Relaxed structures: Fm-3m TiC(100) on R-3m CaCN2(01-12)

11 cells of TiC(100) on 5 of CaCN2(01-12), with [013] along [20-2-1]; the film is strained by +0.7% and −4.8% in the plane and +1.2% along its normal. The learned potential PET-MAD placed the film on the substrate, for up to three pairs of terminations. DFT then relaxed up to 6 Å on each side of the interface, with the rest of the substrate held and the rest of the film rigid, and the same atoms of each slab alone.

The interface (101 C, 35 Ca, 70 N and 66 Ti atoms), relaxed in r2SCAN+rVV10:
272
Lattice="3.6669 5.3789 0 -11.0007 10.7578 0 0 0 44.8" pbc="T T F"
N -5.499 7.06 6.67
N -1.832 7.06 6.67
N 1.835 7.06 6.67
N -9.165 12.439 6.67
N -5.499 12.439 6.67
C -5.498 5.9 7.034
C -1.831 5.9 7.034
C 1.836 5.9 7.034
C -9.165 11.279 7.034
C -5.498 11.279 7.034
Ca 0.003 3.148 7.112
Ca -7.33 8.527 7.112
Ca -3.664 8.527 7.112
Ca 0.003 8.527 7.112
Ca -7.33 13.906 7.112
N -1.83 4.724 7.425
N 1.837 4.724 7.425
N -9.164 10.103 7.425
N -5.497 10.103 7.425
N -1.83 10.103 7.425
N 0 2.966 9.512
N -7.334 8.344 9.512
N -3.667 8.344 9.512
N 0 8.344 9.512
N -7.334 13.723 9.512
Ca -1.832 4.524 9.931
Ca 1.835 4.524 9.931
Ca -9.165 9.903 9.931
Ca -5.499 9.903 9.931
Ca -1.832 9.903 9.931
C 0 1.831 9.972
C -7.334 7.21 9.972
C -3.667 7.21 9.972
C 0 7.21 9.972
C -7.334 12.588 9.972
N 0.001 0.696 10.434
N -3.666 6.075 10.434
N 0.001 6.075 10.434
N -7.333 11.454 10.434
N -3.666 11.454 10.434
N -1.833 4.2 12.392
N 1.833 4.2 12.392
N -9.167 9.579 12.392
N -5.5 9.579 12.392
N -1.833 9.579 12.392
Ca 0 0.379 12.876
C -1.834 3.069 12.876
C 1.833 3.069 12.876
Ca -3.667 5.758 12.876
Ca 0 5.758 12.876
C -5.5 8.448 12.876
C -1.833 8.448 12.876
Ca -7.334 11.137 12.876
Ca -3.667 11.137 12.876
C -5.5 13.827 12.876
N -1.833 1.938 13.36
N -5.5 7.317 13.36
N -1.834 7.317 13.36
N -9.167 12.696 13.36
N -5.5 12.696 13.36
N 0 0.071 15.311
N -3.667 5.449 15.311
N 0 5.449 15.311
N -7.334 10.828 15.311
N -3.667 10.828 15.311
C -3.667 4.319 15.795
C 0 4.319 15.795
Ca -5.5 7.008 15.795
Ca -1.834 7.008 15.795
Ca 1.833 7.008 15.795
C -7.334 9.697 15.795
C -3.667 9.698 15.795
Ca -9.167 12.387 15.795
Ca -5.5 12.387 15.795
C -7.334 15.076 15.795
N 0 3.188 16.279
N -7.334 8.567 16.279
N -3.667 8.567 16.279
N 0 8.567 16.279
N -7.334 13.946 16.279
N -5.5 6.699 18.23
N -1.833 6.699 18.23
N 1.833 6.699 18.23
N -9.167 12.078 18.23
N -5.5 12.078 18.23
Ca 0 2.879 18.715
C -5.5 5.569 18.715
C -1.834 5.569 18.715
C 1.833 5.569 18.715
Ca -7.334 8.258 18.715
Ca -3.667 8.258 18.715
Ca 0 8.258 18.715
C -9.167 10.947 18.715
C -5.5 10.947 18.715
Ca -7.334 13.637 18.715
N -1.834 4.438 19.199
N 1.833 4.438 19.199
N -9.167 9.817 19.199
N -5.5 9.817 19.199
N -1.834 9.817 19.199
N 0.074 2.789 21.149
N -3.735 7.819 21.132
N -0.046 7.873 21.065
N -7.347 7.935 21.166
N -7.314 13.473 21.199
C 0.16 1.623 21.522
Ca -1.902 4.075 21.647
C -3.771 6.678 21.588
C -0.073 6.776 21.603
Ca -1.921 9.364 21.6
Ca -5.502 9.45 21.623
Ca -9.077 9.583 21.647
C -3.678 12.155 21.572
C -7.255 12.303 21.569
Ca 1.935 4.344 21.658
N 0.236 0.471 21.924
N -3.802 5.539 22.039
N -3.676 11 21.983
N -7.198 11.139 21.952
N -0.089 5.675 22.151
N -2.672 3.043 24.03
N -2.193 9.007 24.098
N 2.347 4.773 24.16
N -5.535 9.334 24.158
N -8.893 9.773 24.204
Ca 0.608 0.933 24.375
C -1.504 3.084 24.412
Ca -3.97 5.121 24.447
C -2.211 7.809 24.381
Ca -3.696 10.874 24.425
Ca -7 11.267 24.407
C -8.503 14.346 24.445
Ca 0.163 5.844 24.505
C -5.549 8.142 24.454
C -5.188 13.955 24.472
N -2.189 6.62 24.678
N -5.152 12.755 24.726
N -8.379 13.154 24.717
N -0.325 3.137 24.768
N -5.557 6.954 24.753
C -4.409 5.081 27.048
C -3.779 10.938 27.031
C -6.827 11.41 27.031
C -9.854 11.895 27.047
Ti -0.163 2.91 27.087
C -1.443 4.623 27.145
Ti -5.752 6.807 27.081
C 1.842 7.021 27.131
C -4.09 8.041 27.142
C -7.134 8.513 27.119
Ti -5.139 12.659 27.072
Ti -8.174 13.141 27.077
C -6.508 14.369 27.131
C 1.498 4.12 27.177
Ti -2.721 6.321 27.175
C -1.075 7.537 27.204
Ti -2.434 9.242 27.234
Ti -5.463 9.714 27.217
Ti -8.502 10.19 27.224
Ti -3.114 3.366 27.264
Ti 3.16 5.309 27.282
Ti 0.216 5.821 27.416
C -0.132 2.871 29.332
C -3.121 3.381 29.348
C 3.2 5.319 29.343
C -2.795 6.313 29.331
C -5.792 6.793 29.29
Ti -4.128 8.012 29.335
Ti -7.135 8.489 29.319
C -2.456 9.253 29.318
C -5.465 9.732 29.3
C -8.473 10.209 29.305
Ti -3.795 10.964 29.323
Ti -6.804 11.441 29.321
Ti -9.803 11.929 29.342
C -5.135 12.649 29.282
C -8.142 13.132 29.295
Ti -6.473 14.346 29.333
Ti 1.534 4.071 29.375
Ti -1.469 4.588 29.394
Ti -4.459 5.103 29.352
C 0.206 5.814 29.406
Ti 1.892 7.047 29.399
Ti -1.134 7.541 29.395
Ti -0.125 2.876 31.532
Ti -3.134 3.375 31.537
C 1.539 4.095 31.521
C -1.465 4.594 31.526
C -4.466 5.089 31.507
Ti 3.211 5.316 31.526
Ti 0.206 5.814 31.547
Ti -2.803 6.31 31.526
Ti -5.801 6.798 31.511
C 1.873 7.036 31.525
C -1.133 7.534 31.524
C -4.134 8.022 31.506
C -7.133 8.503 31.497
Ti -2.471 9.248 31.521
Ti -5.466 9.727 31.506
Ti -8.463 10.209 31.509
C -3.799 10.952 31.494
C -6.799 11.434 31.494
C -9.795 11.919 31.507
Ti -5.132 12.657 31.507
Ti -8.128 13.139 31.518
C -6.464 14.364 31.503
C -0.13 2.878 33.707
C -3.13 3.367 33.707
Ti 1.535 4.105 33.694
Ti -1.465 4.594 33.694
Ti -4.465 5.083 33.694
C 3.204 5.323 33.707
C 0.203 5.812 33.707
C -2.797 6.301 33.707
C -5.797 6.79 33.707
Ti 1.869 7.039 33.694
Ti -1.131 7.528 33.694
Ti -4.132 8.017 33.694
Ti -7.132 8.506 33.694
C -2.463 9.235 33.707
C -5.464 9.724 33.707
C -8.464 10.213 33.707
Ti -3.798 10.951 33.694
Ti -6.799 11.44 33.694
Ti -9.799 11.929 33.694
C -5.13 12.658 33.707
C -8.13 13.147 33.707
Ti -6.465 14.374 33.694
Ti -0.13 2.881 35.859
Ti -3.13 3.37 35.859
C 1.536 4.102 35.882
C -1.465 4.591 35.882
C -4.465 5.08 35.882
Ti 3.204 5.326 35.859
Ti 0.203 5.815 35.859
Ti -2.797 6.304 35.859
Ti -5.797 6.793 35.859
C 1.869 7.036 35.882
C -1.131 7.525 35.882
C -4.132 8.014 35.882
C -7.132 8.503 35.882
Ti -2.463 9.238 35.859
Ti -5.463 9.727 35.859
Ti -8.464 10.216 35.859
C -3.798 10.948 35.882
C -6.798 11.437 35.882
C -9.799 11.926 35.882
Ti -5.13 12.661 35.859
Ti -8.13 13.15 35.859
C -6.465 14.371 35.882
Ti 1.536 4.103 37.976
Ti -1.464 4.592 37.976
Ti -4.464 5.081 37.976
Ti 1.869 7.037 37.976
Ti -1.131 7.526 37.976
Ti -4.131 8.015 37.976
Ti -7.131 8.504 37.976
Ti -3.797 10.949 37.976
Ti -6.798 11.438 37.976
Ti -9.798 11.927 37.976
Ti -6.464 14.372 37.976
C -0.13 2.881 38.085
C -3.13 3.369 38.085
C 3.203 5.325 38.085
C 0.203 5.814 38.085
C -2.797 6.303 38.085
C -5.797 6.792 38.085
C -2.464 9.237 38.085
C -5.464 9.726 38.085
C -8.464 10.215 38.085
C -5.13 12.66 38.085
C -8.131 13.149 38.085

The strained slab of Fm-3m TiC(100) alone (66 C and 66 Ti atoms), relaxed in r2SCAN+rVV10:
132
Lattice="3.6669 5.3789 0 -11.0007 10.7578 0 0 0 24" pbc="T T F"
C 1.542 4.113 6.509
C -1.458 4.602 6.509
C -4.459 5.091 6.509
C 1.875 7.047 6.509
C -1.125 7.536 6.509
C -4.125 8.025 6.508
C -7.125 8.514 6.508
C -3.792 10.959 6.508
C -6.792 11.447 6.509
C -9.792 11.937 6.508
C -6.458 14.382 6.509
Ti -0.125 2.89 6.619
Ti -3.125 3.379 6.619
Ti 3.209 5.335 6.619
Ti 0.209 5.824 6.619
Ti -2.792 6.313 6.619
Ti -5.792 6.802 6.619
Ti -2.458 9.247 6.619
Ti -5.458 9.736 6.619
Ti -8.459 10.225 6.619
Ti -5.125 12.67 6.619
Ti -8.125 13.159 6.619
C -0.125 2.89 8.716
C -3.125 3.379 8.716
C 3.209 5.335 8.716
C 0.209 5.824 8.716
C -2.792 6.313 8.716
C -5.792 6.802 8.716
C -2.458 9.247 8.716
C -5.458 9.736 8.716
C -8.459 10.225 8.716
C -5.125 12.67 8.716
C -8.125 13.159 8.716
Ti 1.542 4.113 8.752
Ti -1.458 4.602 8.753
Ti -4.458 5.091 8.753
Ti 1.875 7.047 8.753
Ti -1.125 7.536 8.753
Ti -4.125 8.024 8.753
Ti -7.125 8.514 8.753
Ti -3.792 10.959 8.753
Ti -6.792 11.447 8.753
Ti -9.792 11.937 8.753
Ti -6.458 14.381 8.752
Ti -0.125 2.89 10.916
Ti -3.125 3.379 10.916
C 1.542 4.112 10.898
C -1.458 4.601 10.898
C -4.458 5.09 10.898
Ti 3.209 5.335 10.916
Ti 0.209 5.824 10.916
Ti -2.791 6.313 10.916
Ti -5.792 6.802 10.916
C 1.875 7.046 10.898
C -1.125 7.535 10.898
C -4.125 8.024 10.898
C -7.125 8.513 10.898
Ti -2.458 9.247 10.916
Ti -5.458 9.736 10.916
Ti -8.459 10.225 10.916
C -3.792 10.958 10.898
C -6.792 11.447 10.898
C -9.792 11.936 10.898
Ti -5.125 12.669 10.916
Ti -8.125 13.159 10.916
C -6.458 14.381 10.898
C -0.123 2.887 13.098
C -3.124 3.376 13.098
Ti 1.542 4.114 13.085
Ti -1.458 4.603 13.085
Ti -4.459 5.092 13.085
C 3.21 5.332 13.098
C 0.21 5.821 13.098
C -2.79 6.31 13.098
C -5.79 6.799 13.098
Ti 1.875 7.048 13.085
Ti -1.125 7.537 13.085
Ti -4.125 8.025 13.085
Ti -7.125 8.514 13.085
C -2.457 9.244 13.098
C -5.457 9.733 13.098
C -8.457 10.222 13.098
Ti -3.792 10.959 13.085
Ti -6.792 11.448 13.085
Ti -9.792 11.937 13.085
C -5.124 12.667 13.098
C -8.124 13.156 13.098
Ti -6.459 14.382 13.085
Ti -0.123 2.89 15.25
Ti -3.124 3.379 15.25
C 1.542 4.111 15.273
C -1.458 4.6 15.273
C -4.459 5.089 15.273
Ti 3.21 5.335 15.25
Ti 0.21 5.824 15.25
Ti -2.79 6.313 15.25
Ti -5.79 6.802 15.25
C 1.875 7.045 15.273
C -1.125 7.534 15.273
C -4.125 8.023 15.273
C -7.125 8.512 15.273
Ti -2.457 9.247 15.25
Ti -5.457 9.736 15.25
Ti -8.457 10.225 15.25
C -3.792 10.957 15.273
C -6.792 11.446 15.273
C -9.792 11.935 15.273
Ti -5.124 12.67 15.25
Ti -8.124 13.159 15.25
C -6.459 14.38 15.273
Ti 1.542 4.112 17.367
Ti -1.458 4.601 17.367
Ti -4.458 5.09 17.367
Ti 1.876 7.046 17.367
Ti -1.124 7.535 17.367
Ti -4.125 8.024 17.367
Ti -7.125 8.513 17.367
Ti -3.791 10.958 17.367
Ti -6.791 11.447 17.367
Ti -9.791 11.936 17.367
Ti -6.458 14.381 17.367
C -0.124 2.889 17.476
C -3.124 3.378 17.476
C 3.21 5.334 17.476
C 0.21 5.823 17.476
C -2.791 6.312 17.476
C -5.791 6.801 17.476
C -2.457 9.246 17.476
C -5.457 9.735 17.476
C -8.458 10.224 17.476
C -5.124 12.669 17.476
C -8.124 13.158 17.476
